Relaxed crystal structures

Hg3TiSe2F6 (P-3m1), relaxed in r2SCAN+D4:
{"group": "P-3m1", "cell": {"a": 7.626, "c": 4.62}, "sites": [["Hg", "3e", 0.5, 0, 0], ["Ti", "1b", 0, 0, 0.5], ["Se", "2d", "1/3", "2/3", 0.2473], ["F", "6i", 0.1172, 0.8828, 0.2715]]}

Hg3SiSe2F6 (P-3m1), relaxed in r2SCAN+D4:
{"group": "P-3m1", "cell": {"a": 7.406, "c": 4.548}, "sites": [["Hg", "3e", 0.5, 0, 0], ["Si", "1b", 0, 0, 0.5], ["Se", "2d", "1/3", "2/3", 0.2741], ["F", "6i", 0.1087, 0.8913, 0.2871]]}

Hg3PtSe2F6 (P-3m1), relaxed in r2SCAN+D4:
{"group": "P-3m1", "cell": {"a": 7.7, "c": 4.572}, "sites": [["Hg", "3e", 0.5, 0, 0], ["Pt", "1b", 0, 0, 0.5], ["Se", "2d", "1/3", "2/3", 0.2443], ["F", "6i", 0.1221, 0.8779, 0.2687]]}

CeHg3Se2F6 (P-3m1), relaxed in r2SCAN+D4:
{"group": "P-3m1", "cell": {"a": 7.991, "c": 4.802}, "sites": [["Hg", "3e", 0.5, 0, 0], ["Ce", "1b", 0, 0, 0.5], ["Se", "2d", "1/3", "2/3", 0.1965], ["F", "6i", 0.1305, 0.8695, 0.2535]]}

CeHg3Se2F6 (P321), relaxed in r2SCAN+D4:
{"group": "P321", "cell": {"a": 8.017, "c": 3.826}, "sites": [["Hg", "3e", 0.513, 0, 0], ["Ce", "1b", 0, 0, 0.5], ["Se", "2d", "1/3", "2/3", 0.257], ["F", "3e", 0.1847, 0, 0], ["F", "3f", 0.7276, 0, 0.5]]}

Hg3RhSe2F5 (C2/m), relaxed in r2SCAN+D4:
{"group": "C2/m", "cell": {"a": 13.666, "b": 7.437, "c": 4.007, "beta": 92.44}, "sites": [["Hg", "2b", 0, 0.5, 0], ["Hg", "4e", 0.25, 0.25, 0], ["Rh", "2c", 0, 0, 0.5], ["Se", "4i", 0.3399, 0, 0.2823], ["F", "2a", 0, 0, 0], ["F", "4i", 0.145, 0, 0.5519], ["F", "4h", 0, 0.2642, 0.5]]}

Hg3RhSe2F5 (C2/m), relaxed in r2SCAN+D4:
{"group": "C2/m", "cell": {"a": 9.265, "b": 7.874, "c": 5.197, "beta": 90.49}, "sites": [["Hg", "2b", 0, 0.5, 0], ["Hg", "4f", 0.25, 0.25, 0.5], ["Rh", "2a", 0, 0, 0], ["Se", "4i", 0.2413, 0, 0.1871], ["F", "2d", 0, 0.5, 0.5], ["F", "8j", 0.0349, 0.1888, 0.7611]]}

Hg2RhSeF5 (Cm), relaxed in r2SCAN+D4:
{"group": "Cm", "cell": {"a": 6.077, "b": 9.718, "c": 5.177, "beta": 96.73}, "sites": [["Rh", "2a", 0, 0, 0], ["Se", "2a", 0.37, 0, 0.1985], ["Hg", "4b", 0.4615, 0.1795, 0.5328], ["F", "2a", 0.7119, 0, 0.7639], ["F", "4b", 0.8823, 0.1413, 0.2076], ["F", "4b", 0.1062, 0.1549, 0.7743]]}

Hg3RhSe2F5 (Cm), relaxed in r2SCAN+D4:
{"group": "Cm", "cell": {"a": 13.757, "b": 7.665, "c": 6.065, "beta": 135.74}, "sites": [["Hg", "2a", 0.5, 0, 0], ["Hg", "4b", 0.2231, 0.2604, -0.053], ["Rh", "2a", 0.0242, 0, 0.2091], ["Se", "2a", 0.2529, 0, 0.7384], ["Se", "2a", 0.7446, 0, 0.2584], ["F", "2a", 0.8191, 0, -0.1729], ["F", "4b", 0.0482, 0.1775, 0.0192], ["F", "4b", -0.0061, 0.1974, 0.3712]]}

Hg3RhSe2F5 (Cm), relaxed in r2SCAN:
{"group": "Cm", "cell": {"a": 13.819, "b": 7.704, "c": 6.137, "beta": 135.72}, "sites": [["Hg", "2a", 0.5, 0, 0], ["Hg", "4b", 0.2258, 0.2612, -0.0479], ["Rh", "2a", 0.0281, 0, 0.2226], ["Se", "2a", 0.2547, 0, 0.7472], ["Se", "2a", 0.7436, 0, 0.2549], ["F", "2a", 0.8245, 0, -0.161], ["F", "4b", 0.0551, 0.1779, 0.042], ["F", "4b", -0.0044, 0.1959, 0.3793]]}
